Relaxed structures from a DFT study of one CO2 molecule in porous organosilicate glass (SiCOH) with two methyl groups to three Si (modelled as Si27C18O45H54)

They can include metastable forms, forms that only their symmetry keeps from distorting, and reference structures, such as a clean host or a free molecule. Many lattices were held, and may come from another functional. Learned potentials proposed many of the starting structures, and made any amorphous part.

A cell of the film with one added CO2 (19 C, 54 H, 47 O and 27 Si atoms), relaxed in r2SCAN+rVV10:
147
Lattice="12.8993 0.5674 -0.1927 0.5635 13.8189 0.6323 -0.2116 0.6282 13.1266" pbc="T T T"
H 8.171 2.723 0.068
O 0.851 2.929 0.497
O 10.184 6.688 0.597
H 3.868 0.441 0.652
C 7.646 2.099 0.797
H 6.636 2.497 0.933
O 1.123 12.305 0.85
Si 8.205 14.169 0.872
O 6.984 10.657 1.087
O 9.679 13.505 1.08
O 2.016 6.132 1.26
O 11.048 11.348 1.698
O 7.127 13.264 1.694
O 0.84 0.629 1.76
H 8.178 2.192 1.75
O 4.553 8.568 1.841
Si 0.536 2.202 1.897
O 12.447 6.633 1.959
C 5.597 8.075 2.024
H 4.335 11.822 1.954
O 11.887 3.05 2.115
Si 10.82 6.624 2.096
O 6.634 7.572 2.215
Si 10.686 12.866 2.167
O 12.045 13.725 2.225
H 0.929 8.843 2.321
Si 6.761 11.774 2.252
Si 0.76 12.955 2.295
Si 1.082 6.428 2.561
O 10.403 5.181 2.748
H 10.612 8.961 2.821
C 5.014 11.757 2.811
O 1.489 2.821 3.059
C 10.205 7.998 3.144
H 9.113 8.064 3.106
C 1.234 8.165 3.126
Si 11.213 3.914 3.322
H 2.262 8.407 3.407
H 4.778 10.837 3.354
O 7.786 11.406 3.466
H 2.429 11.586 3.464
H 4.821 12.604 3.477
C 1.385 11.862 3.63
O 10.007 12.848 3.631
H 7.243 2.802 3.716
O 1.555 5.402 3.741
H 0.799 10.938 3.658
H 0.589 8.351 3.991
H 5.647 2.139 4.109
O 10.196 2.981 4.151
Si 1.153 3.916 4.224
H 10.5 7.835 4.186
O 12.439 4.404 4.291
C 6.62 2.417 4.527
Si 8.749 12.233 4.486
H 1.305 12.342 4.609
H 12.611 1.183 4.66
H 11.903 13.828 4.886
H 2.401 0.564 5.105
O 7.874 13.468 5.079
H 6.456 3.237 5.235
Si 7.413 0.984 5.369
Si 10.405 1.95 5.408
H 9.961 10.308 5.387
O 1.958 3.566 5.565
O 8.983 1.245 5.69
C 12.261 14.517 5.655
C 9.395 11.142 5.811
H 3.918 1.086 5.86
C 2.857 0.89 6.046
H 8.583 10.732 6.419
H 10.061 11.706 6.473
H 12.533 13.944 6.546
Si 2.02 2.39 6.703
O 10.793 2.822 6.718
O 6.682 0.688 6.789
H 12.259 5.526 6.836
O 0.499 2.027 7.139
H 3.357 13.883 7.394
Si 12.067 3.227 7.638
C 12.187 5.054 7.821
H 8.012 3.324 7.944
O 2.793 3.024 7.979
Si 6.612 1.32 8.284
H 11.305 5.46 8.326
O 5.2 2.101 8.436
H 11.928 12.431 8.508
H 8.969 1.995 8.597
C 7.992 2.484 8.646
H 0.168 4.764 8.6
O 11.843 2.483 9.07
Si 3.843 2.629 9.15
H 10.295 12.4 9.207
C 11.324 12.737 9.368
H 11.327 13.832 9.406
H 4.527 4.943 9.562
H 7.863 2.887 9.657
O 7.21 13.88 9.949
O 3.208 1.415 10.033
C 4.18 4.113 10.185
H 9.487 5.847 10.269
Si 12.057 2.664 10.662
H 3.274 4.438 10.709
O 12.25 10.412 10.771
H 4.953 3.91 10.934
Si 12.014 12.029 10.91
H 8.447 7.097 10.965
O -0.009 3.489 11.079
H 3.564 7.263 11.077
H 7.367 9.198 11.144
H 9.794 3.465 11.198
C 9.119 6.27 11.209
O 0.076 0.902 11.433
H 9.925 1.706 11.374
C 10.444 2.657 11.546
O 11.287 8.073 11.534
O 0.543 12.137 11.487
Si 6.945 13.537 11.496
H 8.532 5.503 11.723
O 7.6 12.102 11.822
O 5.367 13.462 11.824
Si 12.272 9.289 11.94
H 5.838 9.457 11.986
Si 4.015 14.347 12.008
O 1.221 5.592 12.068
C 6.918 9.358 12.129
C 3.531 7.246 12.17
O 10.982 12.243 12.172
O 2.812 13.266 12.165
Si 10.509 6.838 12.265
Si 0.13 4.444 12.372
O 0.87 8.194 12.375
Si 1.22 13.264 12.42
O 7.628 14.702 12.413
O 11.581 5.639 12.518
H 4.223 6.473 12.518
H 3.877 8.215 12.537
H 10.58 2.766 12.628
H 7.118 8.474 12.742
C 3.563 1.632 12.846
H 4.434 2.292 12.768
Si 1.829 6.937 12.77
H 2.672 2.264 12.917
Si 7.62 10.873 12.886
O 11.728 9.998 13.313
O 9.173 10.624 13.291
Si 10.661 11.225 13.401

A cell of the film with one added CO2 (19 C, 54 H, 47 O and 27 Si atoms), relaxed in r2SCAN+rVV10:
147
Lattice="12.8993 0.5674 -0.1927 0.5635 13.8189 0.6323 -0.2116 0.6282 13.1266" pbc="T T T"
H 8.146 2.7 0.072
O 0.848 2.891 0.432
O 10.206 6.682 0.549
H 3.893 0.446 0.614
C 7.593 2.066 0.772
O 1.05 12.301 0.791
Si 8.161 14.144 0.823
H 6.581 2.466 0.884
O 7.064 10.633 1.04
O 9.645 13.492 0.998
O 1.979 6.054 1.223
O 10.99 11.319 1.619
O 0.773 0.61 1.718
H 8.093 2.136 1.744
H 4.322 11.829 1.713
O 7.107 13.227 1.661
Si 0.505 2.191 1.839
O 11.859 3.076 2.046
O 12.433 6.693 1.982
Si 10.808 6.648 2.061
Si 10.623 12.832 2.099
Si 6.72 11.729 2.186
Si 0.699 12.935 2.246
O 11.983 13.686 2.199
H 1.038 8.828 2.286
Si 1.094 6.408 2.541
C 4.936 11.676 2.607
O 10.399 5.21 2.729
H 9.041 8.152 2.811
H 10.597 8.98 2.803
O 1.463 2.801 3.001
C 10.105 8.033 3.043
H 4.67 10.706 3.035
C 1.357 8.142 3.078
Si 11.194 3.92 3.273
H 2.411 8.334 3.298
H 4.69 12.456 3.336
H 2.387 11.567 3.384
O 6.085 8.535 3.501
O 7.65 11.385 3.49
O 9.904 12.798 3.542
H 0.762 10.912 3.598
C 1.345 11.838 3.566
H 7.178 2.909 3.731
O 1.542 5.373 3.72
H 0.777 8.367 3.979
H 5.579 2.254 4.124
O 10.166 2.983 4.084
H 10.205 7.853 4.118
Si 1.138 3.881 4.182
O 12.424 4.374 4.253
C 6.767 8.621 4.447
Si 8.642 12.267 4.443
C 6.563 2.501 4.537
H 1.277 12.313 4.548
H 12.556 1.148 4.604
H 11.832 13.817 4.815
O 7.789 13.556 4.956
H 2.358 0.488 5.103
Si 7.351 1.026 5.307
Si 10.358 1.948 5.342
H 6.421 3.294 5.28
O 7.44 8.685 5.399
O 1.945 3.51 5.516
H 9.802 10.381 5.509
O 8.927 1.262 5.619
C 12.196 14.496 5.589
H 3.88 1.024 5.84
C 9.293 11.287 5.85
C 2.82 0.834 6.035
H 10.012 11.895 6.409
H 8.495 10.99 6.536
H 12.451 13.915 6.481
O 6.641 0.678 6.729
Si 1.986 2.346 6.665
O 10.754 2.813 6.654
H 12.276 5.506 6.763
O 0.457 1.998 7.087
H 3.322 13.842 7.401
Si 12.028 3.216 7.575
C 12.16 5.043 7.748
O 2.747 2.986 7.946
H 8.011 3.287 7.884
Si 6.577 1.306 8.228
H 11.259 5.46 8.211
O 5.173 2.102 8.382
H 11.954 12.38 8.437
H 8.939 1.947 8.556
C 7.97 2.453 8.592
H 0.118 4.751 8.562
O 11.794 2.484 9.013
Si 3.813 2.608 9.107
H 10.32 12.347 9.132
C 11.347 12.692 9.292
H 11.344 13.787 9.323
H 4.479 4.927 9.515
H 7.84 2.866 9.599
O 7.161 13.868 9.895
O 3.203 1.384 9.995
C 4.137 4.096 10.14
H 9.502 5.849 10.22
Si 12.031 2.656 10.602
H 3.23 4.417 10.662
O 12.293 10.386 10.719
Si 12.036 12.001 10.842
H 4.913 3.9 10.888
H 8.467 7.097 10.927
O -0.027 3.477 11.014
H 3.627 7.347 11.126
H 7.326 9.146 11.089
H 9.774 3.453 11.162
C 9.138 6.267 11.164
H 9.91 1.695 11.34
O 0.057 0.891 11.355
O 0.557 12.125 11.42
Si 6.916 13.515 11.443
C 10.428 2.647 11.505
O 11.318 8.057 11.487
H 8.551 5.498 11.675
O 7.603 12.094 11.759
O 5.34 13.412 11.786
Si 12.307 9.27 11.895
H 5.797 9.531 11.885
O 1.239 5.56 12.005
Si 4.008 14.326 11.978
C 6.864 9.362 12.057
O 10.998 12.22 12.098
Si 10.531 6.83 12.219
C 3.565 7.194 12.207
O 2.794 13.264 12.165
Si 0.136 4.422 12.313
O 0.901 8.165 12.343
Si 1.196 13.259 12.371
O 7.572 14.691 12.365
O 11.601 5.632 12.483
H 4.208 6.35 12.47
H 10.573 2.759 12.586
H 4.459 2.278 12.707
Si 1.84 6.892 12.74
H 3.959 8.087 12.702
H 6.978 8.483 12.699
C 3.584 1.627 12.802
Si 7.631 10.848 12.804
H 2.698 2.267 12.873
O 9.194 10.557 13.15
O 11.757 9.989 13.26
Si 10.662 11.194 13.317

A cell of the film with one added CO2 (19 C, 54 H, 47 O and 27 Si atoms), relaxed in r2SCAN+rVV10:
147
Lattice="12.5733 0.129 0.0919 0.1428 13.7754 0.4231 0.101 0.4051 12.913" pbc="T T T"
Si 7.804 1.093 0.338
C 9.568 1.588 0.337
O 2.631 4.591 0.302
O 0.184 2.271 0.517
H 9.855 5.654 0.593
Si 1.883 5.942 0.766
O 0.48 8.841 0.759
O 6.885 2.323 0.914
O 0.295 5.619 0.973
Si 5.317 2.514 1.313
H 10.33 4.086 1.278
O 2.844 10.607 1.298
O 6.177 11.45 1.338
H 9.929 1.788 1.351
Si 11.523 8.754 1.356
C 10.154 5.139 1.514
O 2.239 1.16 1.667
Si 10.104 11.387 1.746
O 7.729 13.579 1.714
Si 0.755 1.737 1.924
O 4.823 1.108 1.993
H 5.429 4.842 2.106
O 10.976 10.07 2.091
H 9.325 5.204 2.226
Si 11.678 5.935 2.161
H 3.67 6.868 2.182
C 2.613 6.619 2.314
O 8.611 11.183 2.312
Si 7.284 12.146 2.314
O 11.439 7.531 2.401
O 10.81 12.658 2.424
Si 3.436 0.478 2.518
C 5.078 3.888 2.509
O 12.41 0.701 2.634
H 2.08 7.534 2.597
H 4.011 3.987 2.734
O 3.622 12.664 2.728
Si 2.995 11.166 2.806
O 0.82 2.957 2.987
H 8.067 2.833 3.054
H 2.529 5.909 3.143
H 5.031 9.893 3.321
H 5.607 3.69 3.445
O 1.506 11.241 3.465
O 12.152 5.34 3.604
Si 11.413 13.505 3.645
C 4.059 10.041 3.799
O 10.081 0.59 3.897
H 3.578 9.063 3.903
O 3.216 0.81 4.087
C 8.141 2.644 4.128
O 10.948 3.072 4.08
Si 12.378 3.822 4.106
C 6.742 12.32 4.061
H 5.814 12.885 4.164
H 7.369 1.913 4.39
H 6.618 11.347 4.544
Si 9.805 2.034 4.592
H 7.535 12.859 4.593
H 7.916 3.578 4.655
H 4.228 10.442 4.804
O 12.061 12.547 4.772
Si 0.895 11.633 4.925
Si 2.585 0.253 5.484
O 0.438 3.707 5.497
H 12.49 9.588 5.545
O 1.966 12.618 5.656
O 1.487 1.328 6
C 0.592 10.152 5.965
O 9.931 1.872 6.196
H 1.525 9.623 6.18
H 4.916 13.219 6.621
Si 0.879 2.666 6.681
H 4.38 0.954 7.023
H 12.708 10.56 7.011
H 10.307 4.843 7.12
H 9.042 13.013 7.107
C 4.105 13.778 7.099
H 3.035 3.686 7.253
Si 10.491 2.448 7.612
O 12.121 2.383 7.608
H 10.701 12.666 7.589
C 2.103 3.476 7.787
H 8.822 4.226 7.872
C 9.915 4.172 7.893
C 9.664 12.67 7.94
H 3.78 13.211 7.973
H 1.717 4.429 8.165
H 9.38 11.64 8.181
H 2.339 2.848 8.653
O 9.951 1.456 8.769
H 10.248 4.546 8.866
H 0.43 13.618 9.074
H 10.479 7.943 9.248
H 1.598 12.278 9.16
H 2.142 13.958 9.336
Si 9.451 13.753 9.412
C 1.335 13.257 9.576
H 5.043 1.558 9.711
O 7.874 13.905 9.775
H 12.521 3.652 9.882
H 4.542 4.27 9.962
H 4.739 13.618 10.029
C 5.062 0.6 10.242
H 3.234 5.45 10.163
C 10.239 7.816 10.307
H 9.157 7.929 10.427
H 10.511 6.795 10.595
C 4.042 4.925 10.683
O 10.229 13.143 10.704
H 11.142 3.176 10.877
C 12.149 3.601 10.909
O 10.711 10.557 10.934
H 4.758 5.682 11.021
H 4.45 0.703 11.145
O 0.179 8.733 11.127
Si 6.927 13.9 11.099
H 12.087 4.62 11.309
Si 11.126 9.035 11.346
O 8.262 4.505 11.369
Si 1.09 13.189 11.397
O 0.596 0.886 11.534
H 6.944 9.339 11.486
O 2.248 2.933 11.63
Si 10.873 12.016 11.634
O 7.402 1.176 11.746
O 6.988 12.402 11.741
Si 0.704 2.467 11.863
O 2.394 10.001 11.872
O 12.445 12.304 11.879
Si 3.387 3.984 12.12
C 7.573 5.117 12.088
O 4.668 11.282 12.233
O 2.419 12.632 12.155
Si 1.329 8.86 12.27
O 2.096 7.445 12.464
C 7.012 9.684 12.523
H 9.82 2.892 12.65
Si 3.111 11.25 12.628
Si 6.227 11.336 12.698
H 10.292 1.196 12.831
O 6.888 5.751 12.791
H 8.07 9.724 12.803
O 4.587 3.172 12.851
O 10.744 8.823 12.933
O 10.12 12.018 13.062
H 6.522 8.938 13.158

A cell of the film with one added CO2 (19 C, 54 H, 47 O and 27 Si atoms), relaxed in r2SCAN+rVV10:
147
Lattice="12.5733 0.129 0.0919 0.1428 13.7754 0.4231 0.101 0.4051 12.913" pbc="T T T"
Si 7.792 1.077 0.314
C 9.556 1.568 0.343
O 2.669 4.62 0.279
O 0.169 2.304 0.538
H 9.879 5.481 0.557
Si 1.902 5.959 0.751
O 0.459 8.829 0.758
O 6.866 2.291 0.891
O 0.325 5.61 0.984
Si 5.31 2.52 1.288
H 10.42 3.984 1.33
Si 11.496 8.732 1.332
O 2.877 10.576 1.349
H 9.902 1.722 1.369
O 6.149 11.411 1.383
C 10.199 5.04 1.507
O 2.219 1.167 1.673
Si 10.094 11.374 1.746
O 7.699 13.55 1.666
Si 0.736 1.743 1.937
H 5.444 4.889 1.941
O 4.801 1.152 2.031
Si 11.684 5.904 2.149
H 3.692 6.925 2.142
O 10.947 10.043 2.077
H 9.363 5.102 2.211
C 2.642 6.653 2.288
O 8.599 11.174 2.309
Si 7.272 12.135 2.319
C 5.126 3.958 2.419
O 11.399 7.497 2.361
O 10.807 12.629 2.446
Si 3.417 0.496 2.53
O 12.385 0.7 2.621
H 2.095 7.558 2.575
H 4.076 4.07 2.707
O 3.625 12.683 2.728
Si 3.009 11.181 2.842
H 8.05 2.811 3.042
O 0.802 2.942 3.022
H 2.582 5.943 3.118
H 5.717 3.818 3.327
H 5.043 9.924 3.402
O 1.513 11.262 3.485
O 12.147 5.335 3.611
Si 11.404 13.498 3.652
O 10.066 0.581 3.898
C 4.069 10.084 3.871
H 3.585 9.109 3.993
O 3.176 0.813 4.098
C 8.118 2.63 4.119
O 10.924 3.071 4.096
Si 12.355 3.819 4.128
C 6.758 12.352 4.069
H 5.828 12.913 4.17
H 7.343 1.902 4.383
Si 9.78 2.024 4.591
H 7.893 3.568 4.638
H 6.646 11.39 4.576
H 7.554 12.907 4.579
O 12.066 12.563 4.791
H 4.23 10.507 4.868
Si 0.893 11.64 4.945
Si 2.569 0.259 5.506
O 0.395 3.696 5.528
H 12.468 9.596 5.541
O 1.964 12.613 5.696
O 1.462 1.323 6.025
C 0.576 10.149 5.967
O 9.893 1.857 6.198
H 1.505 9.609 6.176
H 4.911 13.243 6.629
Si 0.836 2.65 6.709
H 4.385 0.997 6.999
H 12.695 10.55 7.017
H 10.437 4.843 7.082
H 9.086 12.995 7.119
C 4.106 13.813 7.106
H 2.977 3.688 7.304
O 12.075 2.342 7.624
Si 10.448 2.454 7.606
H 10.769 12.771 7.592
H 8.852 4.324 7.673
C 2.043 3.464 7.831
C 9.931 4.209 7.819
C 9.735 12.703 7.95
H 3.797 13.267 7.999
H 1.646 4.41 8.216
H 9.53 11.657 8.198
H 2.281 2.83 8.692
O 9.846 1.518 8.785
H 10.188 4.587 8.813
H 0.53 13.606 9.105
H 10.544 8.012 9.185
H 1.704 12.279 9.254
O 6.929 3.226 9.353
Si 9.45 13.766 9.424
H 2.228 13.965 9.433
C 1.417 13.26 9.647
H 4.994 1.419 9.671
O 7.866 13.815 9.78
H 12.463 3.625 9.892
H 4.425 4.194 9.883
H 4.726 13.465 10.107
C 7.623 3.666 10.184
H 3.292 5.522 10.196
C 10.269 7.865 10.234
C 5.044 0.498 10.259
H 9.183 7.969 10.321
H 10.535 6.842 10.515
C 4.059 4.885 10.648
O 10.264 13.198 10.715
H 11.095 3.162 10.91
C 12.1 3.592 10.923
O 10.712 10.598 10.922
O 8.316 4.141 10.997
H 4.89 5.531 10.95
O 0.183 8.775 11.109
Si 6.923 13.849 11.107
H 4.449 0.639 11.168
H 12.035 4.619 11.303
Si 11.127 9.069 11.313
H 6.899 9.303 11.525
Si 1.105 13.202 11.458
O 0.579 0.899 11.576
O 2.209 2.963 11.625
Si 10.881 12.046 11.641
O 7.41 1.179 11.702
O 7.009 12.38 11.807
Si 0.673 2.486 11.882
O 2.384 10.03 11.903
O 12.454 12.313 11.902
Si 3.381 3.983 12.1
Si 1.319 8.878 12.268
O 4.66 11.296 12.252
O 2.409 12.654 12.264
O 2.084 7.46 12.444
C 6.97 9.65 12.561
H 9.806 2.903 12.705
Si 3.11 11.258 12.681
Si 6.213 11.315 12.737
H 10.287 1.198 12.808
O 4.561 3.139 12.831
H 8.027 9.669 12.845
O 10.733 8.826 12.892
O 10.119 12.035 13.065
H 6.462 8.919 13.198

A cell of the film with one added CO2 (19 C, 54 H, 47 O and 27 Si atoms), relaxed in r2SCAN+rVV10:
147
Lattice="12.5733 0.129 0.0919 0.1428 13.7754 0.4231 0.101 0.4051 12.913" pbc="T T T"
C 9.46 1.641 0.178
Si 7.735 1.066 0.365
H 10.072 5.338 0.39
H 6.282 8.577 0.404
O 0.364 2.318 0.47
Si 2.046 6.026 0.509
O 10.31 11.748 0.452
O 0.38 8.806 0.719
O 0.525 5.538 0.834
H 10.728 3.811 0.994
O 6.832 2.242 1.055
H 9.924 1.818 1.152
Si 5.245 2.439 1.34
C 10.433 4.82 1.286
Si 11.45 8.556 1.307
O 2.689 10.715 1.403
O 6.106 11.527 1.378
O 2.08 0.777 1.721
O 7.839 13.524 1.733
Si 0.641 1.496 1.825
H 3.88 7.036 1.798
O 4.7 1.027 1.953
H 9.605 4.75 1.998
Si 11.869 5.712 1.985
C 2.844 6.744 2.001
Si 10.089 11.196 1.951
O 12.046 0.529 2.125
O 10.793 9.757 2.139
H 5.311 4.764 2.161
O 8.515 11.043 2.249
O 11.489 7.273 2.28
H 2.293 7.641 2.299
Si 7.285 12.124 2.329
C 4.957 3.802 2.541
Si 3.382 0.364 2.591
H 3.886 3.895 2.749
H 2.841 6.056 2.851
Si 2.956 11.108 2.952
O 10.745 12.182 3.032
O 3.717 12.545 3.002
O 0.653 2.51 3.084
H 7.917 2.773 3.229
H 4.913 9.656 3.275
O 12.354 5.11 3.423
H 5.466 3.597 3.487
O 1.512 11.267 3.701
Si 11.38 13.491 3.689
C 3.973 9.837 3.805
O 10.044 0.622 3.866
H 3.434 8.889 3.887
O 3.19 0.886 4.11
Si 12.355 3.642 4.096
C 6.791 12.345 4.083
O 10.827 3.126 4.188
H 6.062 13.15 4.188
C 8.045 2.579 4.298
H 6.371 11.433 4.516
H 7.308 1.821 4.588
Si 9.745 2.004 4.667
O 1.01 7.452 4.726
H 7.687 12.615 4.655
H 7.821 3.5 4.846
H 4.213 10.174 4.82
O 12.376 13.08 4.895
Si 0.976 11.862 5.122
C 12.541 7.285 5.257
O 0.447 3.611 5.469
Si 2.753 0.34 5.584
O 11.507 7.01 5.727
H 12.046 10.169 5.848
O 2.195 12.652 5.86
O 1.671 1.371 6.202
C 0.346 10.521 6.208
O 9.943 1.731 6.253
H 1.116 9.76 6.37
H 5.149 13.349 6.542
Si 0.897 2.683 6.741
H 4.708 1.166 6.828
H 10.258 4.739 7.063
C 4.399 13.964 7.051
H 2.91 3.946 7.317
H 12.623 11.045 7.277
H 9.207 12.853 7.342
O 12.134 2.328 7.627
Si 10.503 2.365 7.648
C 1.988 3.671 7.84
H 8.805 4.122 7.87
C 9.899 4.09 7.869
H 10.781 12.461 8.036
H 4.178 13.491 8.009
H 1.5 4.597 8.162
C 9.712 12.542 8.262
H 9.347 11.55 8.545
H 2.263 3.11 8.74
O 9.98 1.413 8.85
H 10.246 4.511 8.817
H 0.671 13.55 8.959
H 10.413 8.376 9.08
H 1.882 12.279 9.242
H 2.333 13.993 9.348
H 4.889 1.356 9.564
C 1.54 13.269 9.565
Si 9.418 13.76 9.61
H 4.797 3.814 9.823
H 3.737 5.234 9.848
H 12.467 3.799 9.882
O 7.822 13.968 9.854
C 10.175 8.071 10.103
H 4.634 13.408 10.135
C 4.944 0.486 10.224
H 10.476 7.026 10.222
H 9.091 8.132 10.234
C 4.411 4.62 10.454
H 5.258 5.244 10.756
C 12.207 3.794 10.944
H 11.174 3.448 11.035
O 10.058 13.264 11.025
H 4.34 0.693 11.115
O 12.665 9.042 11.143
Si 6.816 13.876 11.135
O 10.572 10.684 11.161
H 12.27 4.82 11.325
Si 11.036 9.131 11.32
O 0.571 1.018 11.383
Si 1.124 13.296 11.355
O 2.323 2.986 11.489
H 6.752 9.289 11.613
O 7.174 1.155 11.834
Si 0.776 2.573 11.786
Si 10.874 12.137 11.822
O 6.914 12.366 11.753
O 12.457 12.419 11.753
Si 3.548 3.959 11.936
O 2.266 10.175 11.925
O 2.049 7.57 12.249
Si 1.239 8.971 12.201
O 4.562 11.34 12.347
O 2.371 12.786 12.274
H 9.582 2.98 12.524
H 10.165 1.304 12.561
C 6.868 9.68 12.628
Si 3.003 11.372 12.738
O 4.58 3.11 12.849
O 2.972 5.177 12.843
Si 6.132 11.36 12.761
O 10.696 8.654 12.86
H 7.935 9.701 12.87

A cell of the film with one added CO2 (19 C, 54 H, 47 O and 27 Si atoms), relaxed in r2SCAN+rVV10:
147
Lattice="12.5733 0.129 0.0919 0.1428 13.7754 0.4231 0.101 0.4051 12.913" pbc="T T T"
Si 7.804 1.105 0.332
C 9.557 1.636 0.317
O 2.615 4.583 0.302
H 6.425 8.539 0.32
O 0.183 2.28 0.524
H 9.787 5.635 0.657
Si 1.87 5.933 0.776
O 0.495 8.852 0.767
O 6.871 2.309 0.916
O 0.28 5.62 0.985
H 9.93 1.818 1.329
Si 5.317 2.53 1.325
Si 11.535 8.757 1.346
O 2.867 10.625 1.324
H 10.306 4.089 1.358
O 6.194 11.458 1.37
C 10.131 5.146 1.575
O 2.243 1.18 1.683
Si 10.119 11.403 1.738
O 7.758 13.585 1.71
Si 0.757 1.756 1.934
H 5.493 4.894 1.987
O 4.82 1.161 2.077
O 10.97 10.07 2.08
Si 11.668 5.944 2.179
H 3.657 6.849 2.204
H 9.329 5.218 2.316
C 2.598 6.602 2.33
O 8.634 11.2 2.334
Si 7.305 12.165 2.332
O 11.444 7.548 2.409
O 10.84 12.672 2.402
C 5.138 3.97 2.454
Si 3.429 0.505 2.554
H 2.067 7.517 2.615
O 12.418 0.721 2.651
H 4.083 4.108 2.714
O 3.637 12.692 2.747
O 8.366 8.102 2.794
Si 3.01 11.194 2.828
O 0.816 2.982 2.989
H 8.074 2.858 3.054
H 2.508 5.889 3.156
H 5.7 3.815 3.378
H 5.046 9.927 3.351
O 1.516 11.267 3.476
O 12.148 5.358 3.626
Si 11.418 13.516 3.639
C 8.843 8.613 3.732
C 4.074 10.074 3.829
O 10.074 0.598 3.875
H 3.595 9.095 3.934
O 3.17 0.815 4.121
C 8.142 2.656 4.127
O 10.95 3.08 4.093
Si 12.377 3.836 4.118
C 6.773 12.347 4.08
H 5.845 12.912 4.183
H 7.366 1.925 4.377
Si 9.804 2.036 4.586
H 6.649 11.376 4.567
H 7.568 12.885 4.61
H 7.921 3.585 4.664
O 9.302 9.104 4.687
H 4.24 10.477 4.834
O 12.052 12.554 4.769
Si 0.88 11.634 4.933
Si 2.554 0.248 5.519
O 0.44 3.71 5.506
H 12.445 9.594 5.507
O 1.938 12.61 5.696
C 0.557 10.137 5.942
O 1.457 1.32 6.043
O 9.928 1.855 6.19
H 1.482 9.591 6.15
H 4.897 13.226 6.631
Si 0.861 2.674 6.702
H 12.672 10.532 6.992
H 4.353 0.946 7.057
H 10.238 4.843 7.095
H 9.06 12.992 7.11
C 4.084 13.772 7.123
H 3.022 3.683 7.268
O 12.094 2.412 7.623
Si 10.464 2.451 7.607
H 10.727 12.683 7.586
C 2.089 3.482 7.805
H 8.767 4.207 7.857
C 9.86 4.169 7.873
C 9.691 12.665 7.941
H 3.771 13.188 7.991
H 1.71 4.439 8.179
H 9.431 11.629 8.183
H 2.324 2.857 8.673
O 9.924 1.463 8.767
H 10.195 4.557 8.84
H 0.432 13.629 9.101
H 10.534 7.992 9.211
H 1.596 12.286 9.174
Si 9.461 13.744 9.412
H 2.145 13.963 9.36
C 1.338 13.263 9.598
H 5.038 1.502 9.715
O 7.883 13.865 9.783
H 12.516 3.651 9.891
H 4.506 4.21 9.963
H 4.752 13.556 10.053
H 3.295 5.484 10.203
C 5.07 0.55 10.255
C 10.293 7.83 10.266
H 9.208 7.915 10.384
H 10.586 6.81 10.529
C 4.07 4.892 10.699
O 10.264 13.156 10.7
H 11.138 3.096 10.845
C 12.124 3.566 10.908
O 10.722 10.564 10.931
H 4.855 5.58 11.029
O 0.21 8.762 11.125
Si 6.942 13.873 11.111
H 4.461 0.657 11.16
H 12.01 4.573 11.324
Si 11.154 9.044 11.332
Si 1.099 13.182 11.419
O 0.594 0.872 11.567
O 2.231 2.933 11.621
H 6.953 9.311 11.552
Si 10.886 12.019 11.634
O 7.411 1.172 11.739
O 7.023 12.386 11.775
Si 0.693 2.458 11.871
O 2.432 9.996 11.901
O 12.459 12.29 11.899
Si 3.376 3.969 12.13
O 2.434 12.629 12.169
Si 1.349 8.867 12.281
O 4.693 11.293 12.26
O 2.093 7.441 12.479
C 7.021 9.672 12.583
H 9.774 2.965 12.657
Si 3.135 11.255 12.652
Si 6.249 11.332 12.733
H 10.294 1.275 12.775
O 4.55 3.137 12.88
O 10.771 8.818 12.918
H 8.078 9.704 12.868
O 10.117 12.026 13.055
